Relaxed structures from a DFT study of the reaction O-HfCl3* + iPrOH → O-HfCl2(OiPr)* + HCl (co-reactant's ligand exchange; following O-H* + HfCl4 → O-HfCl3* + HCl; the grafted Hf is bonded to one O and one OH of the surface) on α-cristobalite SiO2(101) with 4.9 single silanols per nm²

They can include metastable forms and reference structures, such as a clean host or a free molecule. Learned potentials proposed many of the starting structures, and made any amorphous part.

A slab (C3Cl3H23HfO65Si32), relaxed in r2SCAN+rVV10 with the first 40 atoms held:
127
Lattice="12.8567 0 0 -2.0524 12.6918 0 0 0 27.5" pbc="T T F"
H 7.08 2.814 6
H 3.353 5.987 6
H -0.375 9.16 6
H 8.755 12.333 6
H 1.73 0.184 6.474
H 10.859 3.357 6.474
H 7.132 6.53 6.474
H 3.405 9.703 6.474
O 5.86 1.102 7.332
O 2.133 4.275 7.332
O 11.262 7.448 7.332
O 7.535 10.621 7.332
Si 6.589 2.542 7.355
Si 2.862 5.715 7.355
Si -0.866 8.888 7.355
Si 8.264 12.061 7.355
Si 2.254 0.295 7.843
O 9.267 0.518 7.773
Si 11.383 3.467 7.843
O 5.539 3.691 7.773
Si 7.656 6.64 7.843
O 1.812 6.864 7.773
Si 3.929 9.813 7.843
O 10.941 10.037 7.773
O 0 2.816 7.898
O 9.129 5.989 7.898
O 5.402 9.162 7.898
O 1.675 12.335 7.898
Si 5.232 0.017 8.345
O 2.383 1.84 8.29
Si 1.505 3.19 8.345
O 11.512 5.013 8.29
Si 10.634 6.363 8.345
O 7.785 8.186 8.29
Si 6.907 9.536 8.345
O 4.058 11.358 8.29
O 7.806 2.577 8.414
O 4.078 5.75 8.414
O 0.351 8.923 8.414
O 9.481 12.096 8.414
Si 1.651 8.062 8.844
Si 9.107 1.721 8.854
O 10.407 2.677 8.864
Si 5.377 4.891 8.852
O 6.678 5.849 8.863
O 2.951 9.022 8.863
Si 10.785 11.237 8.861
O -0.776 12.2 8.86
O 5.202 0.665 9.825
O 1.51 3.866 9.803
O 10.643 7.011 9.823
O 6.919 10.185 9.82
O 5.188 4.311 10.349
O 1.472 7.431 10.318
O 8.928 1.16 10.363
O 10.652 10.668 10.372
O 0.053 2.229 11.237
Si 0.819 3.656 11.237
Si 4.529 0.502 11.283
O 9.133 5.41 11.252
Si 9.947 6.811 11.26
O 5.414 8.605 11.281
Si 6.232 10.002 11.261
O 1.656 11.805 11.339
O -0.214 4.862 11.544
O 5.231 11.238 11.547
O 3.567 1.752 11.62
O 8.954 8.049 11.568
Si 1.911 7.721 11.845
Si 9.398 1.41 11.896
Si 5.646 4.569 11.881
Si 11.086 10.915 11.923
O 2.037 9.299 12.097
O 10.865 0.817 12.18
O 9.49 2.982 12.245
O 7.106 3.953 12.168
O 5.784 6.153 12.177
O 3.378 7.118 12.172
O -1.681 12.494 12.247
O -0.314 10.325 12.285
O 5.733 0.511 12.37
Si 12.421 1.188 12.39
O 1.981 3.737 12.352
Si 8.65 4.352 12.389
O 11.094 6.821 12.403
Si 4.928 7.501 12.361
O 7.391 10.027 12.388
Si 1.261 10.675 12.443
Si -0.427 5.962 12.718
Si 8.717 9.157 12.729
Si 5.002 12.356 12.691
O 8.34 0.622 12.848
Si 3.289 2.876 12.764
O 0.832 6.979 12.798
O 9.988 10.148 12.838
O 4.572 3.862 12.859
O -0.176 1.881 13.839
O 8.883 5.025 13.853
O 5.166 8.101 13.871
O 1.755 11.162 13.892
O -0.719 5.219 14.136
O 8.326 8.418 14.128
O 4.689 11.556 14.108
H 0.737 1.85 14.166
O 2.844 2.225 14.173
H 9.778 4.962 14.211
H 6.086 8.232 14.151
H -0.356 4.335 14.265
H 8.742 7.573 14.33
H 2.316 6.484 14.568
H 3.488 1.739 14.724
H 5.382 11.494 14.792
H 3.877 8.654 14.882
O 3.044 8.952 15.316
H 3.855 6.305 15.442
C 2.79 6.527 15.546
Hf 2.829 11.167 15.544
Cl 4.964 0.86 15.881
H 2.349 5.749 16.17
C 2.577 7.864 16.22
H 1.513 8.076 16.327
Cl 4.879 10.899 16.884
Cl 1.132 10.777 17.103
H 4.352 7.802 17.441
C 3.276 7.942 17.558
H 3.102 8.893 18.055
H 2.894 7.144 18.197

A slab (C3Cl3H23HfO65Si32), relaxed in r2SCAN+rVV10 with the first 40 atoms held:
127
Lattice="12.8567 0 0 -2.0524 12.6918 0 0 0 27.5" pbc="T T F"
H 7.08 2.814 6
H 3.353 5.987 6
H -0.375 9.16 6
H 8.755 12.333 6
H 1.73 0.184 6.474
H 10.859 3.357 6.474
H 7.132 6.53 6.474
H 3.405 9.703 6.474
O 5.86 1.102 7.332
O 2.133 4.275 7.332
O 11.262 7.448 7.332
O 7.535 10.621 7.332
Si 6.589 2.542 7.355
Si 2.862 5.715 7.355
Si -0.866 8.888 7.355
Si 8.264 12.061 7.355
Si 2.254 0.295 7.843
O 9.267 0.518 7.773
Si 11.383 3.467 7.843
O 5.539 3.691 7.773
Si 7.656 6.64 7.843
O 1.812 6.864 7.773
Si 3.929 9.813 7.843
O 10.941 10.037 7.773
O 0 2.816 7.898
O 9.129 5.989 7.898
O 5.402 9.162 7.898
O 1.675 12.335 7.898
Si 5.232 0.017 8.345
O 2.383 1.84 8.29
Si 1.505 3.19 8.345
O 11.512 5.013 8.29
Si 10.634 6.363 8.345
O 7.785 8.186 8.29
Si 6.907 9.536 8.345
O 4.058 11.358 8.29
O 7.806 2.577 8.414
O 4.078 5.75 8.414
O 0.351 8.923 8.414
O 9.481 12.096 8.414
Si 5.372 4.891 8.848
Si 1.653 8.065 8.844
Si 9.106 1.722 8.855
O 10.407 2.677 8.865
O 6.68 5.843 8.866
O 2.953 9.023 8.863
Si 10.785 11.237 8.862
O -0.776 12.199 8.86
O 5.212 0.669 9.822
O 1.513 3.867 9.801
O 10.65 6.976 9.84
O 6.942 10.162 9.828
O 5.13 4.313 10.335
O 1.482 7.455 10.325
O 8.922 1.175 10.37
O 10.648 10.674 10.375
O 0.079 2.198 11.22
Si 0.837 3.631 11.239
Si 4.55 0.465 11.278
O 9.161 5.391 11.32
Si 9.998 6.779 11.3
O 5.481 8.544 11.305
Si 6.273 9.955 11.274
O 1.695 11.756 11.3
O 5.256 11.18 11.543
O 3.574 1.693 11.644
O -0.206 4.819 11.57
O 9.01 8.023 11.605
Si 9.403 1.388 11.905
Si 5.637 4.517 11.856
Si 1.941 7.716 11.852
Si -1.755 10.909 11.921
O 7.096 3.853 12.024
O 3.409 7.097 12.148
O 10.878 0.803 12.152
O 5.806 6.088 12.21
O 2.062 9.287 12.163
O 9.47 2.946 12.326
O 2.007 3.695 12.342
O -0.296 10.308 12.256
O -1.663 12.483 12.265
O 5.761 0.46 12.356
Si 12.431 1.175 12.379
Si 8.603 4.308 12.381
O 11.15 6.776 12.435
Si 4.959 7.447 12.377
O 7.427 9.993 12.404
Si 1.273 10.673 12.441
Si 5.025 12.303 12.679
O 8.364 0.564 12.849
Si 3.3 2.829 12.775
Si -0.365 5.919 12.756
O 0.882 6.95 12.794
Si 8.76 9.136 12.756
O 4.597 3.8 12.861
O 10.019 10.142 12.853
O -0.201 1.89 13.825
O 8.721 5.035 13.834
O 5.15 8.036 13.898
O 1.705 11.251 13.879
O 4.702 11.493 14.09
H 0.705 1.879 14.172
O 2.852 2.199 14.193
H -0.521 4.236 14.22
O -0.48 5.199 14.198
H 6.059 8.156 14.212
O 8.391 8.407 14.164
H 8.842 7.581 14.369
H 8.566 4.506 14.62
H 3.515 1.743 14.742
H 0.415 8.541 14.783
H 3.826 8.79 14.808
H 5.404 11.369 14.754
H 2.497 7.094 14.909
O 2.943 9.08 15.128
Hf 2.83 11.269 15.508
Cl 5.21 0.964 15.713
C 2.272 7.864 15.653
C 0.781 8.092 15.706
H 0.292 7.124 15.822
H 0.506 8.727 16.544
H 3.951 7.343 16.911
Cl 4.819 10.752 16.86
C 2.876 7.505 16.99
Cl 1.219 11.168 17.19
H 2.415 6.588 17.361
H 2.696 8.302 17.714

A slab (C3Cl3H23HfO65Si32), relaxed in r2SCAN+rVV10 with the first 40 atoms held:
127
Lattice="12.8567 0 0 -2.0524 12.6918 0 0 0 27.5" pbc="T T F"
H 7.08 2.814 6
H 3.353 5.987 6
H -0.375 9.16 6
H 8.755 12.333 6
H 1.73 0.184 6.474
H 10.859 3.357 6.474
H 7.132 6.53 6.474
H 3.405 9.703 6.474
O 5.86 1.102 7.332
O 2.133 4.275 7.332
O 11.262 7.448 7.332
O 7.535 10.621 7.332
Si 6.589 2.542 7.355
Si 2.862 5.715 7.355
Si -0.866 8.888 7.355
Si 8.264 12.061 7.355
Si 2.254 0.295 7.843
O 9.267 0.518 7.773
Si 11.383 3.467 7.843
O 5.539 3.691 7.773
Si 7.656 6.64 7.843
O 1.812 6.864 7.773
Si 3.929 9.813 7.843
O 10.941 10.037 7.773
O 0 2.816 7.898
O 9.129 5.989 7.898
O 5.402 9.162 7.898
O 1.675 12.335 7.898
Si 5.232 0.017 8.345
O 2.383 1.84 8.29
Si 1.505 3.19 8.345
O 11.512 5.013 8.29
Si 10.634 6.363 8.345
O 7.785 8.186 8.29
Si 6.907 9.536 8.345
O 4.058 11.358 8.29
O 7.806 2.577 8.414
O 4.078 5.75 8.414
O 0.351 8.923 8.414
O 9.481 12.096 8.414
Si 1.645 8.064 8.847
Si 9.104 1.717 8.86
O 10.407 2.672 8.866
Si 5.378 4.895 8.858
O 6.683 5.846 8.863
O 2.953 9.015 8.866
Si 10.784 11.238 8.855
O -0.776 12.2 8.861
O 5.206 0.659 9.827
O 1.522 3.839 9.816
O 10.633 6.997 9.829
O 7.004 10.176 9.817
O 1.395 7.48 10.329
O 8.908 1.152 10.369
O 5.187 4.369 10.376
O 10.64 10.659 10.357
O 0.039 2.186 11.224
Si 0.832 3.599 11.247
O 5.519 8.48 11.151
Si 6.312 9.891 11.235
Si 4.557 0.428 11.285
O 9.23 5.313 11.276
Si 9.985 6.75 11.283
O 1.7 11.716 11.294
O 5.264 11.092 11.508
O -0.186 4.808 11.572
O 8.957 7.946 11.637
O 3.592 1.654 11.681
Si 1.9 7.684 11.85
Si 9.372 1.329 11.915
Si 5.642 4.583 11.919
Si 11.083 10.892 11.901
O 3.382 7.056 11.997
O 10.857 0.757 12.159
O 7.109 3.971 12.166
O 2.044 9.247 12.22
O -0.315 10.283 12.231
O -1.665 12.466 12.244
O 5.778 0.389 12.35
O 9.43 2.883 12.339
O 5.75 6.144 12.34
Si 4.898 7.511 12.29
Si 12.408 1.145 12.375
O 1.986 3.624 12.372
Si 8.662 4.303 12.419
O 11.158 6.797 12.394
O 7.41 9.902 12.416
Si 1.247 10.64 12.429
Si -0.393 5.911 12.743
Si 5.016 12.189 12.661
O 8.351 0.458 12.848
Si 3.315 2.808 12.794
O 0.891 6.893 12.834
Si 8.77 9.083 12.786
O 9.991 10.139 12.818
O 4.584 3.807 12.861
O 5.026 8.4 13.659
O -0.211 1.834 13.832
O 8.877 5.003 13.874
H 4.905 10.308 13.869
O 1.658 11.246 13.872
O 4.647 11.25 14.002
O -0.742 5.17 14.148
H 0.686 1.772 14.191
O 2.916 2.189 14.235
H 9.786 5.028 14.202
H -0.372 4.292 14.296
H 8.48 7.466 14.296
O 8.632 8.416 14.252
H 4.375 8.248 14.368
H 3.622 1.807 14.78
Hf 2.795 11.364 15.445
Cl 5.558 1.019 15.473
H 6.85 11.707 15.469
Cl 2.941 8.962 15.766
H 5.571 9.662 16.113
H 7.862 10.572 16.366
C 6.998 11.234 16.44
O 4.59 11.301 16.827
C 5.786 10.432 16.853
H 4.858 12.204 17.044
Cl 1.172 11.716 17.09
H 7.227 12.006 17.18
H 6.721 9.101 18.239
C 5.893 9.811 18.224
H 4.975 9.283 18.479
H 6.085 10.575 18.981

A slab (C3Cl3H23HfO65Si32), relaxed in r2SCAN+rVV10 with the first 40 atoms held:
127
Lattice="12.8567 0 0 -2.0524 12.6918 0 0 0 27.5" pbc="T T F"
H 7.08 2.814 6
H 3.353 5.987 6
H -0.375 9.16 6
H 8.755 12.333 6
H 1.73 0.184 6.474
H 10.859 3.357 6.474
H 7.132 6.53 6.474
H 3.405 9.703 6.474
O 5.86 1.102 7.332
O 2.133 4.275 7.332
O 11.262 7.448 7.332
O 7.535 10.621 7.332
Si 6.589 2.542 7.355
Si 2.862 5.715 7.355
Si -0.866 8.888 7.355
Si 8.264 12.061 7.355
Si 2.254 0.294 7.843
O 9.266 0.518 7.774
Si 11.383 3.467 7.843
O 5.539 3.691 7.774
Si 7.656 6.64 7.843
O 1.812 6.864 7.774
Si 3.929 9.813 7.843
O 10.942 10.037 7.774
O 0 2.816 7.898
O 9.129 5.989 7.898
O 5.402 9.162 7.898
O 1.675 12.335 7.898
Si 5.232 0.017 8.345
O 2.383 1.84 8.29
Si 1.505 3.19 8.345
O 11.512 5.013 8.29
Si 10.634 6.363 8.345
O 7.785 8.186 8.29
Si 6.907 9.536 8.345
O 4.058 11.358 8.29
O 7.806 2.577 8.414
O 4.078 5.75 8.414
O 0.351 8.923 8.414
O 9.48 12.096 8.414
Si 1.65 8.063 8.846
Si 9.107 1.719 8.854
O 10.407 2.676 8.864
Si 5.377 4.892 8.853
O 6.678 5.85 8.863
O 2.952 9.02 8.864
Si 10.785 11.237 8.861
O -0.776 12.2 8.86
O 5.208 0.664 9.825
O 1.512 3.864 9.803
O 10.638 7.008 9.824
O 6.923 10.192 9.818
O 1.457 7.445 10.324
O 8.927 1.147 10.358
O 5.193 4.316 10.352
O 10.651 10.665 10.369
O 0.055 2.216 11.228
Si 0.821 3.642 11.236
O 5.432 8.574 11.238
Si 4.536 0.481 11.282
O 9.147 5.397 11.263
Si 9.954 6.802 11.267
Si 6.235 9.982 11.254
O 1.673 11.775 11.314
O -0.214 4.844 11.547
O 3.567 1.722 11.629
O 8.959 8.034 11.586
O 5.221 11.201 11.565
Si 9.403 1.391 11.89
Si 5.652 4.56 11.888
Si 1.91 7.706 11.855
Si 11.091 10.909 11.918
O 3.382 7.097 12.142
O 2.041 9.28 12.142
O 10.87 0.798 12.171
O 9.492 2.961 12.239
O 7.112 3.946 12.173
O 5.786 6.142 12.203
O -1.67 12.486 12.244
O 1.984 3.714 12.349
Si 4.926 7.493 12.333
O -0.309 10.315 12.274
O 5.737 0.485 12.372
Si 12.424 1.177 12.383
Si 8.659 4.335 12.395
O 11.11 6.818 12.4
O 7.388 10.006 12.386
Si 1.265 10.669 12.439
Si -0.423 5.944 12.721
Si 8.722 9.153 12.738
Si 5.007 12.334 12.697
O 8.348 0.596 12.841
Si 3.292 2.856 12.765
O 0.85 6.941 12.809
O 9.991 10.146 12.835
O 4.577 3.84 12.854
O -0.176 1.872 13.832
O 5.123 8.149 13.824
O 8.901 4.988 13.864
O 1.748 11.209 13.874
O -0.742 5.2 14.133
H 6.03 8.259 14.148
O 4.697 11.554 14.131
H 0.735 1.838 14.164
O 2.847 2.214 14.178
H 9.806 4.947 14.201
O 8.331 8.443 14.15
H -0.367 4.323 14.278
H 8.793 7.641 14.412
H 3.503 1.751 14.735
H 3.791 8.72 14.77
H 5.403 11.466 14.794
H 1.438 6.782 15.303
O 2.998 9.026 15.269
Hf 2.809 11.235 15.534
H 3.939 6.458 15.605
Cl 5.056 0.926 15.836
H 0.638 8.189 16.028
C 1.412 7.436 16.174
C 2.756 8.083 16.396
C 3.89 7.092 16.493
H 4.847 7.597 16.632
Cl 4.779 10.822 16.948
H 1.146 6.84 17.049
Cl 1.076 10.934 17.074
H 2.74 8.71 17.289
H 3.718 6.448 17.356

A slab (C3Cl2H22HfO65Si32), relaxed in r2SCAN+rVV10 with the first 40 atoms held:
125
Lattice="12.8567 0 0 -2.0524 12.6918 0 0 0 27.5" pbc="T T F"
H 7.08 2.814 6
H 3.353 5.987 6
H -0.375 9.16 6
H 8.755 12.333 6
H 1.73 0.184 6.474
H 10.859 3.357 6.474
H 7.132 6.53 6.474
H 3.405 9.703 6.474
O 5.86 1.102 7.332
O 2.133 4.275 7.332
O 11.262 7.448 7.332
O 7.535 10.621 7.332
Si 6.589 2.542 7.355
Si 2.862 5.715 7.355
Si -0.866 8.888 7.355
Si 8.264 12.061 7.355
Si 2.254 0.295 7.843
O 9.267 0.518 7.773
Si 11.383 3.467 7.843
O 5.539 3.691 7.773
Si 7.656 6.64 7.843
O 1.812 6.864 7.773
Si 3.929 9.813 7.843
O 10.941 10.037 7.773
O 0 2.816 7.898
O 9.129 5.989 7.898
O 5.402 9.162 7.898
O 1.675 12.335 7.898
Si 5.232 0.017 8.345
O 2.383 1.84 8.29
Si 1.505 3.19 8.345
O 11.512 5.013 8.29
Si 10.634 6.363 8.345
O 7.785 8.186 8.29
Si 6.907 9.536 8.345
O 4.058 11.358 8.29
O 7.806 2.577 8.414
O 4.078 5.75 8.414
O 0.351 8.923 8.414
O 9.481 12.096 8.414
Si 1.645 8.061 8.844
Si 9.105 1.719 8.858
O 10.408 2.673 8.865
Si 5.378 4.896 8.856
O 6.683 5.847 8.863
O 2.951 9.015 8.867
Si 10.783 11.238 8.852
O -0.775 12.197 8.862
O 5.233 0.663 9.827
O 1.53 3.834 9.819
O 10.648 7 9.826
O 6.959 10.163 9.829
O 1.4 7.445 10.314
O 8.917 1.154 10.365
O 5.184 4.366 10.372
O 10.616 10.663 10.351
O 0.06 2.16 11.213
Si 0.845 3.576 11.249
O 5.502 8.481 11.213
O 1.735 11.686 11.234
Si 4.573 0.41 11.277
O 9.228 5.32 11.255
Si 9.995 6.749 11.276
Si 6.306 9.887 11.272
O -0.178 4.777 11.584
O 8.974 7.949 11.625
O 5.272 11.09 11.597
O 3.58 1.617 11.671
Si 1.911 7.643 11.832
Si 9.389 1.345 11.907
Si 5.654 4.562 11.912
Si 11.09 10.878 11.886
O 3.386 7.009 12
O 7.125 3.949 12.135
O 10.867 0.75 12.15
O 2.058 9.21 12.178
O -0.301 10.258 12.153
O 9.473 2.903 12.315
Si 4.892 7.481 12.332
O -1.651 12.448 12.253
O 5.763 0.389 12.38
Si 12.418 1.128 12.368
O 1.997 3.589 12.379
Si 8.672 4.304 12.398
O 5.756 6.117 12.358
O 11.166 6.775 12.39
O 7.437 9.893 12.421
Si 1.263 10.605 12.353
Si -0.389 5.889 12.746
Si 5.029 12.225 12.714
O 8.35 0.517 12.845
Si 3.333 2.775 12.785
O 0.896 6.873 12.829
Si 8.793 9.071 12.789
O 10.022 10.121 12.825
O 4.606 3.766 12.85
O 5.011 8.347 13.708
O -0.201 1.827 13.823
O 1.654 11.207 13.792
O 8.86 5.007 13.854
O 4.669 11.414 14.124
H 0.701 1.788 14.17
O 2.966 2.153 14.237
H 9.76 5.035 14.205
O -0.725 5.156 14.158
O 8.688 8.39 14.248
H 5.015 10.503 14.158
H -0.405 4.255 14.278
H 8.449 7.459 14.295
H 4.563 8.088 14.521
H 3.694 1.883 14.82
H -0.976 11.964 14.936
Hf 2.639 11.52 15.426
H -0.858 10.282 15.479
Cl 5.516 1.061 15.753
C -1.105 11.297 15.793
H 10.702 11.318 16.089
Cl 3.601 9.541 16.349
H 1.694 1.164 16.544
O 1.143 11.657 16.542
C -0.218 11.746 16.939
C 1.547 0.477 17.38
H 0.515 0.565 17.722
H -0.34 11.065 17.79
H 2.211 0.773 18.192

A slab (C3Cl2H22HfO65Si32), relaxed in r2SCAN+rVV10 with the first 40 atoms held:
125
Lattice="12.8567 0 0 -2.0524 12.6918 0 0 0 27.5" pbc="T T F"
H 7.08 2.814 6
H 3.353 5.987 6
H -0.375 9.16 6
H 8.755 12.333 6
H 1.73 0.184 6.474
H 10.859 3.357 6.474
H 7.132 6.53 6.474
H 3.405 9.703 6.474
O 5.86 1.102 7.332
O 2.133 4.275 7.332
O 11.262 7.448 7.332
O 7.535 10.621 7.332
Si 6.589 2.542 7.355
Si 2.862 5.715 7.355
Si -0.866 8.888 7.355
Si 8.264 12.061 7.355
Si 2.254 0.295 7.843
O 9.267 0.518 7.773
Si 11.383 3.467 7.843
O 5.539 3.691 7.773
Si 7.656 6.64 7.843
O 1.812 6.864 7.773
Si 3.929 9.813 7.843
O 10.941 10.037 7.773
O 0 2.816 7.898
O 9.129 5.989 7.898
O 5.402 9.162 7.898
O 1.675 12.335 7.898
Si 5.232 0.017 8.345
O 2.383 1.84 8.29
Si 1.505 3.19 8.345
O 11.512 5.013 8.29
Si 10.634 6.363 8.345
O 7.785 8.186 8.29
Si 6.907 9.536 8.345
O 4.058 11.358 8.29
O 7.806 2.577 8.414
O 4.078 5.75 8.414
O 0.351 8.923 8.414
O 9.481 12.096 8.414
Si 1.645 8.061 8.844
Si 9.105 1.719 8.857
O 10.408 2.673 8.865
Si 5.378 4.894 8.855
O 6.682 5.846 8.863
O 2.951 9.016 8.867
Si 10.783 11.239 8.851
O -0.775 12.197 8.862
O 5.238 0.665 9.827
O 1.53 3.837 9.817
O 10.646 6.999 9.827
O 6.957 10.167 9.829
O 1.404 7.441 10.313
O 8.912 1.151 10.362
O 5.184 4.354 10.367
O 10.619 10.667 10.352
O 0.066 2.159 11.209
O 5.517 8.471 11.209
O 1.746 11.682 11.225
Si 4.579 0.408 11.276
Si 0.851 3.575 11.25
O 9.238 5.317 11.264
Si 10.002 6.748 11.281
Si 6.31 9.883 11.274
O -0.174 4.774 11.589
O 8.98 7.946 11.636
O 5.271 11.079 11.612
O 3.58 1.609 11.673
Si 1.921 7.638 11.829
Si 9.393 1.339 11.9
Si 5.662 4.547 11.904
Si -1.76 10.882 11.886
O 3.397 7.006 11.996
O 10.871 0.74 12.13
O 7.133 3.931 12.121
O 2.066 9.205 12.172
O -0.293 10.261 12.151
O 9.484 2.896 12.31
O 5.768 6.101 12.342
Si 4.908 7.468 12.325
Si 1.274 10.601 12.343
O -1.644 12.45 12.26
O 5.766 0.388 12.384
Si 12.418 1.128 12.362
O 2.006 3.59 12.375
Si 8.677 4.293 12.397
O 11.177 6.779 12.39
O 7.447 9.895 12.419
Si -0.38 5.889 12.749
Si 5.031 12.224 12.72
O 8.356 0.512 12.843
Si 3.337 2.769 12.787
O 4.616 3.754 12.848
O 0.908 6.87 12.829
Si 8.803 9.076 12.793
O 10.035 10.122 12.829
O 5.045 8.319 13.705
O -0.22 1.837 13.814
O 1.667 11.201 13.783
O 8.849 4.985 13.859
O 4.669 11.435 14.142
H 0.663 1.757 14.199
O 2.963 2.152 14.236
H 9.748 5.029 14.212
O -0.719 5.163 14.163
H 5.067 10.55 14.219
H -0.392 4.265 14.29
H 8.395 7.501 14.321
O 8.706 8.409 14.259
H 4.576 8.083 14.512
H 3.676 1.856 14.824
H -0.87 12.218 14.945
H -0.491 9.722 15.124
Hf 2.619 11.436 15.448
Cl 5.394 0.983 15.896
C -1.079 12.257 16.018
C -0.663 9.776 16.203
H 10.704 12.128 16.164
Cl 3.678 9.479 16.32
H 1.264 0.546 16.4
H 11.139 9.562 16.383
O 1.089 11.387 16.529
H -0.062 9.01 16.694
C -0.304 11.157 16.722
H -0.484 11.206 17.802

A slab (C3Cl2H22HfO65Si32), relaxed in r2SCAN+rVV10 with the first 40 atoms held:
125
Lattice="12.8567 0 0 -2.0524 12.6918 0 0 0 27.5" pbc="T T F"
H 7.08 2.814 6
H 3.353 5.987 6
H -0.375 9.16 6
H 8.755 12.333 6
H 1.73 0.184 6.474
H 10.859 3.357 6.474
H 7.132 6.53 6.474
H 3.405 9.703 6.474
O 5.86 1.102 7.332
O 2.133 4.275 7.332
O 11.262 7.448 7.332
O 7.535 10.621 7.332
Si 6.589 2.542 7.355
Si 2.862 5.715 7.355
Si -0.866 8.888 7.355
Si 8.264 12.061 7.355
Si 2.254 0.295 7.843
O 9.267 0.518 7.773
Si 11.383 3.467 7.843
O 5.539 3.691 7.773
Si 7.656 6.64 7.843
O 1.812 6.864 7.773
Si 3.929 9.813 7.843
O 10.941 10.037 7.773
O 0 2.816 7.898
O 9.129 5.989 7.898
O 5.402 9.162 7.898
O 1.675 12.335 7.898
Si 5.232 0.017 8.345
O 2.383 1.84 8.29
Si 1.505 3.19 8.345
O 11.512 5.013 8.29
Si 10.634 6.363 8.345
O 7.785 8.186 8.29
Si 6.907 9.536 8.345
O 4.058 11.358 8.29
O 7.806 2.577 8.414
O 4.078 5.75 8.414
O 0.351 8.923 8.414
O 9.481 12.096 8.414
Si 1.646 8.062 8.844
Si 9.105 1.718 8.857
O 10.407 2.674 8.864
Si 5.377 4.894 8.855
O 6.682 5.847 8.864
O 2.952 9.016 8.867
Si 10.783 11.239 8.851
O -0.775 12.198 8.862
O 5.237 0.666 9.826
O 1.53 3.837 9.818
O 10.637 6.999 9.828
O 6.958 10.167 9.828
O 1.41 7.448 10.317
O 10.62 10.661 10.35
O 8.92 1.143 10.36
O 5.18 4.355 10.366
O 0.06 2.169 11.215
O 5.521 8.474 11.219
O 1.747 11.685 11.228
Si 4.58 0.411 11.275
Si 0.85 3.582 11.252
O 9.235 5.328 11.286
Si 9.999 6.758 11.289
Si 6.31 9.888 11.272
O -0.167 4.787 11.591
O 8.981 7.96 11.646
O 5.269 11.084 11.601
O 3.582 1.613 11.671
Si 1.926 7.648 11.834
Si 9.401 1.338 11.897
Si 5.664 4.545 11.903
Si -1.751 10.884 11.88
O 3.401 7.012 12.004
O 10.878 0.738 12.138
O 7.132 3.922 12.112
O -0.287 10.256 12.143
O 2.076 9.214 12.179
O -1.63 12.455 12.237
O 9.489 2.896 12.296
O 5.773 6.101 12.341
Si 4.913 7.466 12.331
Si 1.275 10.606 12.349
O 5.769 0.391 12.379
Si 12.426 1.126 12.362
O 2.006 3.59 12.378
Si 8.674 4.288 12.403
O 11.183 6.792 12.388
O 7.445 9.906 12.418
Si -0.377 5.902 12.75
Si 5.036 12.228 12.711
O 8.362 0.512 12.839
Si 3.338 2.772 12.786
O 4.615 3.758 12.848
O 0.912 6.881 12.832
Si 8.805 9.097 12.797
O 10.04 10.136 12.828
O 5.057 8.306 13.721
O -0.202 1.815 13.823
O 1.659 11.214 13.788
O 8.822 4.95 13.878
O 4.677 11.429 14.13
H 0.699 1.779 14.174
O 2.969 2.15 14.237
H 9.717 5.056 14.224
O -0.717 5.181 14.166
H 5.055 10.535 14.194
H -0.383 4.288 14.305
O 8.72 8.455 14.276
H 8.211 7.649 14.393
H 4.548 8.085 14.509
H 3.696 1.883 14.823
H -0.912 12.13 15.015
H -0.96 10.405 15.421
Hf 2.65 11.522 15.419
Cl 5.517 1.065 15.759
C -1.108 11.414 15.816
H 10.704 11.512 16.119
Cl 3.618 9.533 16.325
O 1.162 11.649 16.545
C -0.185 11.665 16.995
H -0.365 12.67 17.398
H -0.163 9.635 17.709
C -0.347 10.638 18.1
H -1.362 10.673 18.5
H 0.355 10.832 18.91
